Relaxed surfaces of FeCoTiAl (F-43m)

Miller indices refer to the conventional cell with roughly a = 5.8 Å. A slab's termination, or an adsorbate's site, needn't be the most stable one. Unless it was free, the lattice is the bulk crystal's, which may come from another functional.

A (110) slab (7 Al, 7 Co, 7 Fe and 7 Ti atoms), relaxed in r2SCAN:
28
Lattice="4.0738 0 0 0 5.7612 0 0 0 26.9214" pbc="T T F"
Al 0 0.008 7.268
Ti 0 2.873 7.358
Fe 2.037 4.381 7.448
Co 2.037 1.381 7.472
Fe 0 1.453 9.37
Al 2.037 2.884 9.387
Co 0 4.307 9.379
Ti 2.037 5.76 9.379
Al 0 0.001 11.422
Co 2.037 1.443 11.429
Ti 0 2.879 11.421
Fe 2.037 4.319 11.431
Ti 2.037 0 13.461
Fe 0 1.439 13.461
Al 2.037 2.88 13.461
Co 0 4.32 13.461
Al 0 0.001 15.499
Co 2.037 1.443 15.492
Ti 0 2.879 15.501
Fe 2.037 4.319 15.491
Al 2.037 2.884 17.534
Co 0 4.307 17.543
Ti 2.037 5.76 17.542
Fe 0 1.453 17.552
Co 2.037 1.381 19.45
Fe 2.037 4.381 19.473
Ti 0 2.873 19.563
Al 0 0.008 19.653

A (111) slab (5 Al, 5 Co, 5 Fe and 5 Ti atoms), relaxed in r2SCAN with the first 8 atoms held:
20
Lattice="4.0738 0 0 -2.0369 3.528 0 0 0 30.4997" pbc="T T F"
Al 2.037 1.176 12.339
Fe 0 0 13.171
Ti 0 2.352 14.002
Co 2.037 1.176 14.834
Al 0 0 15.666
Fe 0 2.352 16.497
Ti 2.037 1.176 17.329
Co 0 0 18.16
Ti 2.037 1.176 7.472
Co 0 0 8.294
Al 0 2.352 8.969
Fe 2.037 1.176 9.8
Ti 0 0 10.682
Co 0 2.352 11.505
Al 0 2.352 19.003
Fe 2.037 1.176 19.803
Ti 0 0 20.685
Co 0 2.352 21.513
Al 2.037 1.176 22.275
Fe 0 0 22.938

A (311) slab (7 Al, 7 Co, 7 Fe and 7 Ti atoms), relaxed in r2SCAN with the first 10 atoms held:
28
Lattice="4.0738 0 0 -2.0369 6.7556 0 0 0 26.4253" pbc="T T F"
Co 0 4.913 11.258
Ti 0 2.457 11.693
Fe 0 0 12.127
Al 2.037 4.299 12.561
Co 2.037 1.842 12.995
Ti 0 6.141 13.43
Fe 0 3.685 13.864
Al 0 1.228 14.298
Co 2.037 5.527 14.733
Ti 2.037 3.071 15.167
Al 0 0.01 7.415
Co 2.037 4.459 7.989
Ti 2.037 1.913 8.257
Fe 0 6.246 8.588
Al 0 3.747 9.036
Co 0 1.277 9.5
Ti 2.037 5.546 9.947
Fe 2.037 3.062 10.356
Al 2.037 0.612 10.815
Fe 2.037 0.619 15.617
Al 0 4.914 16.007
Co 0 2.48 16.486
Ti 0 0.045 16.979
Fe 2.037 4.233 17.389
Al 2.037 1.786 17.787
Co 0 6.046 18.144
Ti 0 3.773 18.661
Fe 2.037 5.457 19.164

A (100) slab (5 Al, 5 Co, 5 Fe and 5 Ti atoms), relaxed in r2SCAN with the first 8 atoms held:
20
Lattice="4.0738 0 0 0 4.0738 0 0 0 27.6628" pbc="T T F"
Al 0 0 11.671
Ti 2.037 2.037 11.671
Fe 2.037 0 13.111
Co 0 2.037 13.111
Ti 0 0 14.552
Al 2.037 2.037 14.552
Co 2.037 0 15.992
Fe 0 2.037 15.992
Fe 2.037 0 7.49
Co 0 2.037 7.525
Ti 0 0 8.755
Al 2.037 2.037 8.811
Co 2.037 0 10.256
Fe 0 2.037 10.253
Al 0 0 17.433
Ti 2.037 2.037 17.418
Fe 2.037 0 18.943
Co 0 2.037 18.889
Ti 0 0 20.318
Al 2.037 2.037 20.338

A (331) slab (8 Al, 8 Co, 8 Fe and 8 Ti atoms), relaxed in r2SCAN with the first 12 atoms held:
32
Lattice="4.0738 0 0 2.0369 8.8787 0 0 0 24.9433" pbc="T T F"
Al 4.074 0.935 10.654
Fe 4.074 8.411 10.985
Ti 2.037 7.009 11.315
Co 4.074 5.608 11.646
Al 2.037 4.206 11.976
Fe 4.074 2.804 12.306
Ti 2.037 1.402 12.637
Co 0 0 12.967
Al 4.074 7.477 13.298
Fe 2.037 6.075 13.628
Ti 4.074 4.673 13.959
Co 2.037 3.271 14.289
Ti 2.037 5.995 7.515
Al 2.037 3.216 7.913
Co 4.074 4.594 7.883
Fe 4.074 1.917 8.397
Ti 2.037 0.429 8.65
Co 2.037 7.921 9.066
Al 4.074 6.567 9.319
Fe 2.037 5.151 9.637
Ti 4.074 3.713 10
Co 2.037 2.311 10.318
Al 4.074 1.88 14.615
Fe 2.037 0.52 14.943
Ti 2.037 7.928 15.295
Co 4.074 6.51 15.633
Al 2.037 5.161 15.945
Fe 4.074 3.784 16.181
Ti 2.037 2.332 16.578
Co 4.074 0.884 16.826
Al 4.074 8.445 17.247
Fe 2.037 7.135 17.402

A (210) slab (16 Al, 16 Co, 16 Fe and 16 Ti atoms), relaxed in r2SCAN:
64
Lattice="5.7612 0 0 0 12.8825 0 0 0 25.006" pbc="T T F"
Ti 2.867 8.896 7.449
Al 5.754 8.936 7.415
Fe 1.417 7.149 8.084
Co 4.347 7.141 8.116
Co 1.557 0.759 8.23
Fe 4.194 0.801 8.211
Al 5.754 5.144 8.529
Ti 2.897 5.127 8.632
Al 2.889 11.638 8.59
Ti 5.748 11.765 8.576
Co 1.454 9.714 9.249
Fe 4.315 9.73 9.218
Fe 1.35 3.185 9.263
Co 4.393 3.207 9.304
Ti 0.007 7.732 9.938
Al 2.884 7.745 9.949
Ti 2.894 1.33 9.995
Al 5.752 1.298 9.993
Co 1.457 5.79 10.537
Fe 4.314 5.781 10.531
Fe 1.422 12.235 10.552
Co 4.332 12.237 10.561
Al 2.879 3.849 11.171
Ti 0.008 3.864 11.17
Ti 2.875 10.319 11.205
Al 5.759 10.311 11.194
Co 1.436 1.935 11.907
Fe 4.332 1.933 11.913
Fe 1.442 8.384 11.874
Co 4.318 8.384 11.87
Ti 0.002 0.007 12.524
Al 2.881 0.003 12.519
Al 0.001 6.438 12.487
Ti 2.883 6.434 12.482
Fe 1.452 4.509 13.093
Co 4.316 4.506 13.099
Co 1.437 10.94 13.136
Fe 4.322 10.94 13.132
Ti 2.889 2.577 13.836
Al 5.76 2.592 13.835
Al 2.879 9.013 13.812
Ti 5.755 9.005 13.801
Co 1.451 7.087 14.445
Fe 1.433 0.66 14.475
Co 4.338 0.652 14.469
Fe 4.303 7.088 14.454
Ti 0.014 5.111 15.011
Al 2.872 5.144 15.013
Al 0.003 11.578 15.057
Ti 2.888 11.592 15.068
Co 1.512 3.235 15.702
Fe 4.231 3.256 15.743
Fe 1.434 9.594 15.788
Co 4.335 9.61 15.757
Ti 0.016 1.315 16.374
Ti 2.867 7.559 16.43
Al 0.008 7.685 16.416
Al 2.873 1.297 16.477
Fe 1.313 5.641 16.795
Co 4.437 5.682 16.776
Co 1.466 12.182 16.89
Fe 4.298 12.174 16.922
Al 2.874 10.387 17.591
Ti 5.748 10.427 17.557

A (211) slab (18 Al, 18 Co, 18 Fe and 18 Ti atoms), relaxed in r2SCAN with the first 32 atoms held:
72
Lattice="8.1476 0 0 4.0738 9.9787 0 0 0 25.2841" pbc="T T F"
Ti 2.037 1.663 10.878
Ti 6.111 1.663 10.878
Fe 2.037 4.158 10.878
Fe 6.111 4.158 10.878
Al 6.111 6.652 10.878
Al 10.185 6.652 10.878
Co 6.111 9.147 10.878
Co 10.185 9.147 10.878
Al 0 0 12.054
Al 4.074 0 12.054
Co 4.074 2.495 12.054
Co 8.148 2.495 12.054
Ti 4.074 4.989 12.054
Ti 8.148 4.989 12.054
Fe 4.074 7.484 12.054
Fe 8.148 7.484 12.054
Fe 2.037 0.832 13.23
Fe 6.111 0.832 13.23
Al 2.037 3.326 13.23
Al 6.111 3.326 13.23
Co 6.111 5.821 13.23
Co 10.185 5.821 13.23
Ti 6.111 8.316 13.23
Ti 10.185 8.316 13.23
Ti 4.074 1.663 14.406
Ti 8.148 1.663 14.406
Fe 4.074 4.158 14.406
Fe 8.148 4.158 14.406
Al 4.074 6.652 14.406
Al 8.148 6.652 14.406
Co 4.074 9.147 14.406
Co 8.148 9.147 14.406
Al 8.145 6.657 7.434
Ti 4.073 1.57 7.565
Co 8.149 9.046 7.626
Fe 4.071 7.149 7.713
Al 6.044 9.881 8.439
Al 10.252 9.882 8.439
Ti 2.11 4.937 8.538
Ti 6.04 4.932 8.539
Fe 6.091 7.331 8.504
Fe 10.198 7.331 8.504
Co 2.064 2.361 8.697
Co 6.084 2.361 8.699
Fe 8.148 0.87 9.626
Al 8.148 3.328 9.641
Fe 4.073 0.806 9.689
Al 4.074 3.322 9.701
Co 4.075 5.81 9.695
Co 8.148 5.776 9.69
Ti 8.146 8.312 9.717
Ti 4.074 8.363 9.694
Al 2.037 0.017 15.523
Al 6.111 0.024 15.619
Co 2.037 2.497 15.563
Co 6.111 2.49 15.593
Ti 2.036 4.918 15.615
Ti 6.111 4.992 15.631
Fe 6.111 7.523 15.571
Fe 10.184 7.452 15.69
Fe 4.023 0.968 16.689
Fe 8.199 0.969 16.691
Co 4.06 5.941 16.692
Co 8.16 5.941 16.692
Al 4.151 3.413 16.781
Al 8.07 3.413 16.782
Ti 4.092 8.377 16.804
Ti 8.13 8.377 16.807
Fe 10.184 6.312 17.546
Ti 2.037 1.679 17.728
Co 6.111 9.118 17.704
Al 6.109 6.662 17.831
